Relaxed structures from a DFT study of La on Zr's site in HfZrO4 (P-1)

They can include metastable forms and reference structures, such as a clean host or a free molecule. Learned potentials proposed many of the starting structures, and made any amorphous part.

A periodic cell (Hf12LaO48Zr11, net moment 1 μB), relaxed in DD-RSH-CAM:
72
Lattice="-6.0065 5.1987 -5.2178 -6.0416 -5.2094 -5.2139 -3.3502 0.0228 10.493" pbc="T T T"
La -10.133 0.097 -6.66
Hf -7.333 2.865 -6.288
Hf -7.32 -2.556 -6.18
O -9.032 1.912 -5.953
O -11.051 -1.417 -5.17
O -6.243 -3.973 -5.089
O -6.245 1.26 -5.095
O -11.427 1.315 -4.98
O -8.177 -1.695 -4.447
O -8.077 3.527 -4.37
Hf -9.877 -2.834 -4.072
Hf -9.804 2.428 -4.1
Zr -12.068 -0.226 -3.653
Zr -6.913 -0.24 -3.685
O -8.628 0.879 -3.405
O -10.49 -1.348 -2.671
O -5.32 -1.339 -2.708
O -5.431 3.73 -2.739
O -5.863 -3.808 -2.538
O -5.824 1.279 -2.461
O -10.92 1.353 -2.439
O -12.785 -0.875 -1.758
O -7.664 -0.926 -1.833
O -2.496 -0.812 -1.794
O -7.65 4.322 -1.759
Zr -14.478 0.218 -1.472
Zr -9.353 0.218 -1.529
Zr -4.256 0.202 -1.502
Hf -6.457 -2.41 -1.07
Hf -6.5 2.77 -1.045
O -3.086 1.77 -0.789
O -8.191 -3.499 -0.747
O -8.175 1.689 -0.747
O -10.043 -1.259 -0.115
O -4.932 -1.272 -0.094
O -10.471 1.309 0.107
O -5.366 1.227 0.153
O -12.354 -1.712 0.846
O -7.272 -1.688 0.805
O -7.284 3.516 0.832
Hf -8.925 -2.845 1.095
Hf -8.941 2.425 1.135
Zr -11.132 -0.153 1.399
Zr -6.075 -0.218 1.548
Zr -0.89 -0.224 1.573
O -12.794 0.902 1.708
O -2.611 0.888 1.846
O -7.762 -4.315 1.858
O -7.751 0.917 1.87
O -9.545 -1.258 2.487
O -4.492 -1.318 2.521
O -9.582 3.917 2.53
O -10.043 -3.819 2.781
O -10.038 1.416 2.761
O -4.928 1.353 2.77
O -11.397 -0.894 3.352
O -6.806 -0.867 3.439
Zr -3.348 0.217 3.726
Zr -8.502 0.265 3.754
Hf -5.601 -2.359 4.153
Hf -5.573 2.815 4.172
O -7.329 -3.43 4.436
O -7.288 1.733 4.472
O -4.035 -1.251 5.126
O -9.15 -1.28 5.181
O -9.106 3.96 5.156
O -4.468 1.288 5.376
O -6.321 -1.691 6.06
Hf -8.022 -2.795 6.37
Hf -8.04 2.386 6.356
Zr -5.156 -0.189 6.788
O -6.857 0.91 7.096
